Relaxed structures: amorphous La50Ta19Hf17Bi14 oxide

A learned potential made each cell by melting and quenching, and DFT then relaxed it at 0 K.

A cell of the glass, with its volume free (Bi5Hf6La18O64Ta7), relaxed in r2SCAN+rVV10:
100
Lattice="11.5831 0 0 0 11.5831 0 0 0 11.5831" pbc="T T T"
La 1.624 3.115 0.129
O 0.321 5.087 0.069
Hf 8.123 2.344 0.199
O 9.172 0.554 0.63
O 3.943 1.508 0.588
Bi 10.391 8.807 0.739
O 8.252 8.537 0.887
O 1.737 7.728 1.117
O 8.268 3.886 1.325
O 4.343 8.08 1.382
O 6.868 6.322 1.467
Bi 1.048 11.231 1.54
La 5.767 4.128 1.557
O 6.829 1.67 1.672
O 2.353 4.641 1.764
Hf 0.68 5.938 1.776
O 6.428 10.542 1.791
O 10.57 7.107 2.024
O 1.27 1.628 2.172
La 4.527 0.692 2.663
O 11.141 4.447 2.677
La 6.403 8.381 2.656
La 8.143 0.134 2.819
La 9.007 5.42 2.833
O 4.278 3.067 2.997
O 2.468 10.552 3.01
La 2.977 8.112 3.413
Hf 2.991 4.459 3.604
O 1.626 6.254 3.663
La 11.44 2.547 3.943
O 6.946 3.996 3.85
O 4.356 5.926 3.915
O 7.647 7.01 4.183
O 6.315 0.801 4.339
O 4.876 9.185 4.257
O 8.786 1.912 4.351
O 11.338 0.154 4.693
O 8.107 10.036 4.766
O 3.5 0.946 4.908
O 1.599 3.756 4.864
Ta 7.047 2.492 5.022
O 9.997 5.365 5.141
La 1.751 10.919 5.349
La 6.067 5.699 5.457
O 5.215 2.968 5.723
O 1.737 8.534 5.716
La 0.68 6.07 5.77
Bi 8.728 8.211 5.753
La 5.866 10.315 5.93
La 9.639 0.27 6.347
O 10.535 2.471 6.377
O 7.626 3.804 6.419
Ta 3.854 1.869 6.525
O 6.793 8.096 6.609
Hf 9.62 4.266 6.683
O 7.412 1.192 6.782
O 2.192 0.824 7.123
O 2.604 6.315 7.22
O 2.968 3.405 7.257
O 9.759 9.683 7.304
O 4.811 0.44 7.367
O 11.438 4.686 7.454
O 3.869 9.298 7.596
O 5.622 5.631 7.734
Hf 2.141 8.213 7.717
La 0.81 2.502 7.997
O 0.122 7.582 7.981
O 8.936 5.385 8.221
O 6.654 10.517 8.355
O 10.741 0.625 8.54
Ta 6.567 0.821 8.496
O 1.208 9.94 8.505
O 5.467 2.533 8.624
La 5.612 7.943 8.711
Bi 3.296 4.949 8.783
Hf 10.93 9.312 8.844
Bi 6.998 4.447 8.864
La 3.239 11.057 9.245
O 1.412 4.175 9.506
La 11.015 5.728 9.631
O 2.938 1.792 9.66
O 7.989 0.965 9.782
O 2.83 7.602 9.802
O 7.464 8.327 10.039
O 5.391 0.426 10.134
O 6.233 5.997 10.334
O 9.866 10.373 10.348
Ta 10.279 0.734 10.383
O 10.91 7.997 10.472
Ta 4.575 2.256 10.561
O 9.869 2.608 10.579
O 4.74 9.293 10.57
O 6.393 3.045 11.03
La 7.074 10.415 11.035
O 0.432 0.818 11.078
O 3.924 3.974 11.062
O 9.07 5.915 11.095
Ta 7.595 6.889 11.339
Ta 3.174 8.484 11.51
O 2.392 10.221 11.539

A cell of the glass, with its volume free (Bi5Hf6La18O64Ta7), relaxed in r2SCAN+rVV10:
100
Lattice="11.5341 0 0 0 11.5341 0 0 0 11.5341" pbc="T T T"
O 3.751 5.732 0.11
O 8.793 1.023 0.207
O 0.56 5.776 0.45
O 2.544 10.914 0.453
O 7.416 3.876 0.628
O 6.674 7.954 0.635
O 5.893 1.535 0.751
La 4.49 3.529 0.8
Ta 2.06 1.164 0.862
O 1.942 8.265 1.015
Ta 7.627 2.085 1.273
O 8.993 9.612 1.341
La 11.36 3.648 1.384
O 2.179 3.385 1.493
La 10.795 7.868 1.504
Ta 3.389 9.39 1.615
Ta 7.113 9.762 1.695
O 5.177 10.352 1.935
La 2.407 6.073 2.044
La 10.222 0.154 2.23
O 3.547 1.399 2.276
O 9.404 2.555 2.251
O 7.534 0.043 2.427
O 0.811 1.309 2.388
La 5.964 6.547 2.365
O 4.078 7.833 2.524
O 9.947 5.286 2.651
O 4.382 4.92 2.836
O 6.951 2.73 3.083
O 7.13 8.582 3.249
O 2.643 10.086 3.166
O 0.704 7.188 3.325
Hf 8.587 4.1 3.433
O 10.82 9.749 3.501
La 5.447 0.989 3.581
Hf 2.289 2.451 3.593
O 0.855 3.858 3.843
O 7.379 5.595 4.099
O 9.836 0.749 4.456
O 3.995 2.647 4.626
La 11.276 5.74 4.815
La 1.273 8.966 4.814
Bi 4.899 9.201 4.783
O 5.397 7.093 4.909
O 1.676 1.249 5.022
O 9.578 3.942 5.083
Bi 9.664 10.297 5.201
Hf 7.494 7.341 5.275
O 9.486 7.693 5.302
La 4.546 4.84 5.357
O 2.511 6.05 5.492
La 11.176 2.251 5.769
O 5.328 0.037 5.904
O 3.196 9.506 6.012
O 6.791 9.136 6.082
O 0.039 10.679 6.154
O 0.528 7.309 6.609
La 2.948 0.299 6.677
O 5.995 3.337 6.709
O 0.649 4.555 6.935
O 7.681 6.467 7.008
Bi 8.166 4.214 7.102
Ta 1.855 5.993 7.283
Bi 6.757 10.935 7.346
O 9.488 2.417 7.554
O 0.821 1.453 7.664
O 3.599 4.947 7.664
La 9.783 7.609 7.776
Hf 11.502 11.196 8.144
O 3.767 1.913 8.182
O 9.965 9.844 8.187
Ta 5.433 2.867 8.469
O 2.751 7.249 8.638
O 1.734 10.624 8.721
O 5.521 10.048 8.805
O 9.627 5.428 8.894
O 6.276 1.294 9.032
O 7.12 3.923 9.02
La 1.725 2.797 9.352
O 0.033 7.314 9.354
O 10.349 0.557 9.521
O 1.59 5.126 9.475
Hf 3.802 5.801 9.631
O 7.959 8.223 9.613
Bi 9.331 2.382 9.698
O 5.572 6.735 9.688
O 4.602 3.889 9.899
Ta 11.203 5.684 10.222
Hf 6.049 8.607 10.237
La 1.747 8.847 10.214
O 11.01 3.698 10.385
La 7.742 5.797 10.369
La 9.213 10.185 10.489
La 4.857 0.03 10.714
O 3.297 1.841 11.048
O 4.217 9.172 11.139
O 0.645 1.632 11.298
O 9.75 6.376 11.347
O 11.206 9.41 11.311
O 6.856 10.332 11.286

A cell of the glass, with its volume free (Bi5Hf6La18O64Ta7), relaxed in r2SCAN+rVV10:
100
Lattice="11.4786 0 0 0 11.4786 0 0 0 11.4786" pbc="T T T"
O 10.621 2.825 0.147
La 4.59 0.973 0.163
O 11.015 6.609 0.313
La 7.024 4.014 0.439
O 5.486 6.056 0.434
La 7.234 9.892 0.569
O 6.781 1.764 0.731
O 2.886 2.548 0.681
La 10.308 0.719 0.834
Bi 11.21 8.764 0.902
O 8.764 5.606 1.022
La 11.064 4.497 1.562
O 5.63 11.098 1.879
O 4.197 4.739 2.098
O 3.586 7.667 2.205
O 9.333 8.377 2.258
O 8.345 11.422 2.256
Ta 5.153 6.568 2.36
O 6.507 7.947 2.383
Bi 2.596 9.523 2.528
Ta 6.919 1.192 2.569
Hf 3.077 3.118 2.585
O 1.536 4.4 2.686
O 11.336 11.035 2.708
O 4.983 2.151 2.838
O 6.771 5.39 2.816
O 10.758 2.223 2.915
Hf 8.397 6.665 2.85
O 7.764 2.807 3.054
O 2.201 1.224 3.184
O 9.764 5.477 3.642
O 1.146 8.441 3.576
Ta 0.444 1.029 3.801
La 2.207 6.224 4.055
O 4.649 6.244 4.198
Bi 6.408 9.57 4.28
La 10.023 9.598 4.328
O 6.499 0.578 4.414
O 3.471 9.994 4.377
La 5.79 4.067 4.491
O 3.372 3.378 4.661
O 7.974 7.643 4.727
La 4.117 0.741 4.772
La 9.576 3.385 4.922
O 0.354 2.258 5.34
O 0.252 11.231 5.277
O 8.083 10.33 5.391
O 0.95 4.872 5.658
O 7.314 2.869 5.803
O 9.477 1.172 6.015
O 1.971 7.236 6.091
O 5.89 8.727 6.193
O 10.929 8.66 6.161
La 1.714 9.458 6.177
Hf 7.473 0.759 6.29
Hf 2.045 3.315 6.304
O 6.724 5.643 6.358
O 2.795 1.349 6.508
Ta 7.261 7.407 6.565
O 5.403 0.232 6.749
Hf 11.281 1.006 7.045
La 11.162 6.428 6.957
O 9.682 4.272 7.15
O 3.596 3.961 7.407
Bi 3.533 6.564 7.575
O 8.829 7.568 7.56
O 0.819 2.559 7.879
O 0.529 10.808 7.946
La 7.601 4.123 8.019
O 3.295 8.852 8.031
O 7.938 11 8.018
O 6.916 1.874 8.077
La 4.395 1.906 8.26
O 6.31 7.624 8.401
La 5.421 9.981 8.39
O 1.711 5.906 8.535
La 9.972 9.632 8.574
O 9.968 1.141 8.664
O 0.316 8.086 8.848
La 10.859 3.41 9.437
O 10.423 5.856 9.423
Ta 8.014 0.931 9.479
O 3.638 0.098 9.604
O 4.321 6.149 9.622
La 1.957 9.929 9.753
O 8.323 2.783 10.043
O 7.444 5.591 9.987
O 6.349 0.11 10.118
Ta 0.766 6.593 10.103
Ta 5.882 7.125 10.236
O 4.998 3.168 10.422
O 5.207 8.844 10.603
O 9.788 8.607 10.727
O 1.111 4.773 10.815
Hf 9.09 6.667 10.809
O 8.837 11.222 10.77
O 1.733 7.884 11.106
Bi 3.492 4.571 11.173
O 7.462 7.789 11.208
O 0.292 10.636 11.235

A cell of the glass, with its volume free (Bi5Hf6La18O64Ta7), relaxed in r2SCAN+rVV10:
100
Lattice="11.4277 0 0 0 11.4277 0 0 0 11.4277" pbc="T T T"
O 1.759 0.23 0.145
O 9.432 2.825 0.332
O 1.468 7.627 0.302
Hf 7.899 8.339 0.424
O 6.809 10.049 0.367
La 8.36 0.539 0.506
La 8.249 4.917 0.478
O 6.678 6.669 0.497
O 3.969 6.214 0.605
O 9.639 7.074 0.583
La 1.88 2.429 0.767
O 1.326 4.982 1.022
Ta 5.206 2.119 1.269
O 4.226 0.02 1.478
O 6.236 3.72 1.472
Ta 2.364 6.455 1.532
Bi 10.88 8.561 1.576
Bi 2.571 10.086 1.957
O 9.306 10.1 2.159
O 3.764 2.84 2.283
O 6.445 1.135 2.397
Bi 10.454 3.121 2.373
La 5.53 6.159 2.467
O 7.27 8.11 2.519
O 4.158 8.569 2.534
La 6.007 10.152 2.676
O 9.257 1.36 2.774
O 8.814 4.308 2.845
O 1.405 7.646 2.918
O 0.293 10.925 3.04
O 1.38 2.021 3.166
O 3.245 5.897 3.214
O 10.183 7.543 3.29
Ta 9.872 11.104 3.698
La 7.224 2.775 3.864
O 0.395 4.654 4.036
O 2.639 10.53 4.112
Hf 0.237 6.585 4.247
La 2.924 3.735 4.33
O 7.951 10.778 4.281
O 5.465 4.259 4.39
Ta 1.414 0.617 4.459
La 8.252 7.63 4.694
O 5.746 6.976 4.82
La 3.524 8.012 4.843
O 10.896 1.138 4.863
O 5.45 10.019 5.095
O 2.981 1.55 5.188
O 10.317 10.067 5.264
O 8.795 2.696 5.563
O 10.214 6.385 5.649
O 7.709 5.53 5.773
O 6.457 1.204 5.871
O 1.371 7.214 5.854
Ta 5.841 5.392 5.98
O 3.76 5.577 6.048
Ta 6.999 10.654 6.034
La 10.651 3.992 6.169
O 1.257 0.15 6.418
O 1.562 3.715 6.536
O 7.954 9.066 6.583
La 3.911 11.296 6.6
Hf 10.637 0.106 6.759
O 8.57 0.322 6.934
O 3.315 9.025 6.926
O 6.296 3.541 7.033
Ta 7.732 2.222 7.097
Bi 11.147 7.777 7.231
Hf 2.421 5.353 7.502
O 10.858 1.883 7.828
O 5.912 6.148 7.772
O 6.115 10.676 7.763
O 8.99 3.742 7.908
O 0.349 5.745 7.95
O 10.466 10.162 8.165
La 1.857 2.109 8.287
Bi 8.117 5.741 8.424
O 4.106 1.277 8.463
O 3.211 4.005 8.69
Hf 2.678 8.737 8.755
O 2.971 6.713 8.887
La 8.145 10.02 8.924
O 7.721 1.87 8.961
O 2.26 10.718 8.999
O 0.719 8.247 9.171
La 5.383 3.036 9.327
Hf 9.991 2.738 9.637
O 7.482 7.962 9.817
O 6.891 4.825 9.887
La 5.24 6.861 10.025
O 4.183 8.97 10.025
O 0.507 3.128 10.067
O 9.725 4.897 10.064
O 9.965 0.78 10.235
La 0.138 10.499 10.242
La 0.331 5.942 10.333
La 4.231 11.264 10.43
O 9.402 9.62 10.993
O 6.175 1.389 11.125
O 3.881 2.342 11.154

A cell of the glass, with its volume free (Bi5Hf6La18O64Ta7), relaxed in r2SCAN+rVV10:
100
Lattice="11.5533 0 0 0 11.5533 0 0 0 11.5533" pbc="T T T"
O 3.034 11.114 0.071
O 4.694 1.936 0.176
La 8.109 6.474 0.19
La 4.146 8.931 0.17
O 11.501 10.374 0.167
O 6.783 8.575 0.313
O 7.615 2.029 0.57
Bi 9.835 2.951 0.84
La 1.165 5.686 0.758
La 2.017 2.122 0.909
Hf 4.642 5.32 0.996
O 11.15 7.466 1.095
O 0.319 3.584 1.289
O 8.892 4.713 1.402
O 2.941 4.271 1.491
O 8.509 10.48 1.603
O 3.315 7.152 1.663
O 5.865 6.657 1.82
Bi 6.159 1.926 2.033
O 5.74 3.929 2.038
Bi 1.271 10.049 2.118
Hf 7.228 9.06 2.276
O 5.08 9.272 2.408
O 0.732 0.528 2.472
O 8.406 7.459 2.467
O 9.687 1.925 2.805
Ta 4.471 7.628 3.231
O 11.14 9.425 3.165
O 2.607 2.409 3.352
O 0.907 5.599 3.366
La 10.564 7.192 3.427
La 7.121 5.368 3.48
La 9.714 11.203 3.49
Hf 2.492 4.442 3.62
O 4.146 5.564 3.648
O 7.418 3.005 4.009
O 7.716 9.991 4.043
O 9.579 4.811 4.116
O 2.012 10.449 4.239
O 5.994 7.454 4.315
Ta 9.325 2.929 4.418
Bi 1.441 1.177 4.601
O 3.219 8.029 4.589
O 11.262 2.6 5.038
O 8.812 1.097 5.299
O 2.372 4.375 5.608
O 6.408 5.086 5.719
O 0.528 8.225 5.74
O 9.779 7.275 5.812
Ta 2.079 9.353 5.797
O 5.745 0.854 6.036
La 11.414 4.919 5.999
La 4.265 6.028 6.038
O 10.116 10.426 6.102
La 7.586 10.7 6.143
O 9.077 3.498 6.335
O 3.92 10.263 6.27
La 6.827 2.917 6.498
O 2.98 1.473 6.75
Ta 10.461 8.765 6.907
O 1.285 10.545 6.997
Ta 4.398 0.381 7.243
La 7.954 6.345 7.189
O 2.886 8.048 7.23
La 10.086 1.422 7.429
O 5.708 7.385 7.369
O 8.627 8.811 7.598
Hf 4.592 8.975 7.812
O 6.03 10.389 7.848
O 1.029 5.412 7.881
O 10.019 5.563 7.955
O 11.538 3.139 8.071
O 7.96 1.59 8.251
La 2.423 3.302 8.343
O 3.894 5.25 8.269
O 6.563 4.513 8.437
O 11.35 8.687 8.626
O 4.934 1.564 8.786
O 3.65 10.787 8.838
La 2.143 6.83 9.13
O 10.705 0.194 9.348
Ta 11.041 4.658 9.26
Hf 5.451 5.996 9.429
La 1.281 10.851 9.408
O 7.332 6.93 9.533
O 4.754 8.128 9.622
La 7.227 9.278 9.694
O 2.403 1.483 10.009
La 7.071 2.853 9.996
O 9.546 3.894 10.172
O 1.231 4.296 10.238
O 11.27 6.388 10.279
Ta 4.235 0.561 10.473
O 1.691 8.585 10.703
O 9.354 9.131 10.668
O 3.799 6.055 10.828
O 5.628 10.901 10.754
Hf 11.212 8.351 10.859
O 6.136 4.996 11.086
Bi 9.603 11.225 11.246

A cell of the glass, with its volume free (Bi5Hf7La19O65Ta6), relaxed in r2SCAN+rVV10:
102
Lattice="11.5422 0 0 0 11.5422 0 0 0 11.5422" pbc="T T T"
O 6.644 5.467 0.048
La 2.471 2.686 0.334
La 1.734 6.912 0.269
La 8.483 7.161 0.307
La 1.978 10.537 0.44
O 8.719 0.28 0.493
O 10.836 5.763 0.512
Ta 6.474 11.358 0.709
Hf 10.196 10.185 0.806
O 4.646 10.892 0.808
O 0.217 8.882 1.044
Ta 5.072 5.78 1.097
O 4.711 3.744 1.164
O 3.039 8.618 1.292
O 6.243 1.681 1.594
O 10.448 2.126 1.575
O 5.685 7.553 1.609
O 2.131 0.792 1.987
O 3.13 5.752 2.046
O 9.125 8.866 1.963
O 1.183 3.352 2.336
La 10.412 4.477 2.495
O 6.992 10.89 2.516
O 8.547 6.257 2.633
O 10.861 11.224 2.57
La 8.548 1.255 2.887
Hf 0.406 1.351 2.898
O 7.837 3.58 2.897
O 5.795 5.281 2.878
Hf 5.688 3.212 3.093
La 11.069 8.184 3.303
La 4.556 11.517 3.307
La 3.467 7.841 3.44
La 7.254 8.771 3.515
Hf 2.319 4.569 3.561
O 0.573 5.896 3.611
O 10.446 2.6 3.945
O 3.764 3.046 3.931
Ta 7.597 5.269 4.056
O 1.506 8.977 4.085
O 4.947 9.416 4.075
O 6.335 1.463 4.234
O 0.82 1.101 4.911
O 6.261 4.096 4.94
O 3.139 5.93 4.923
O 3.256 0.388 4.982
O 9.296 0.449 5.04
O 6.84 6.809 5.023
O 9.507 8.666 5.025
O 9.144 5.168 5.105
O 1.457 3.708 5.258
O 7.35 10.476 5.275
Hf 2.654 2.124 5.774
Ta 7.079 0.758 5.926
Bi 10.539 1.943 5.902
La 1.664 10.386 5.952
O 8.087 2.443 6.189
La 0.87 5.882 6.172
Hf 9.309 10.261 6.255
La 4.959 5.3 6.463
O 5.45 0.457 6.745
La 8.477 6.835 6.866
O 1.352 8.072 7.007
O 11.076 10.917 6.996
Bi 5.411 9.406 7.065
O 3.684 3.306 7.174
O 8.165 0.076 7.404
O 2.276 0.953 7.392
O 10.629 6.48 7.408
O 3.361 9.737 7.483
O 7.04 5.199 7.621
O 4.722 7.456 7.813
O 8.726 9.021 7.783
O 2.747 5.763 7.967
Bi 8.129 3.442 8.057
O 1.051 3.347 8.198
Hf 2.773 7.89 8.342
O 6.385 2.621 8.716
La 4.441 0.879 8.832
Ta 2.639 4.054 8.804
Bi 10.748 8.196 8.913
La 0.572 0.882 8.987
O 5.693 10.096 9.04
O 9.712 1.091 9.442
La 8.066 10.735 9.504
O 9.395 6.671 9.722
O 0.746 6.831 9.66
O 3.896 3.058 9.906
Bi 11.017 5.042 10.019
O 2.597 8.804 10.114
O 2.515 0.707 10.371
O 1.846 4.617 10.512
O 6.389 0.746 10.567
O 9.535 9.195 10.704
O 0.13 2.547 10.762
La 6.399 3.126 11.042
O 8.826 3.234 11.07
O 4.067 6.463 11.136
La 4.836 8.701 11.093
Ta 9.996 1.771 11.215
O 11.36 11.466 11.239
O 6.966 9.652 11.522
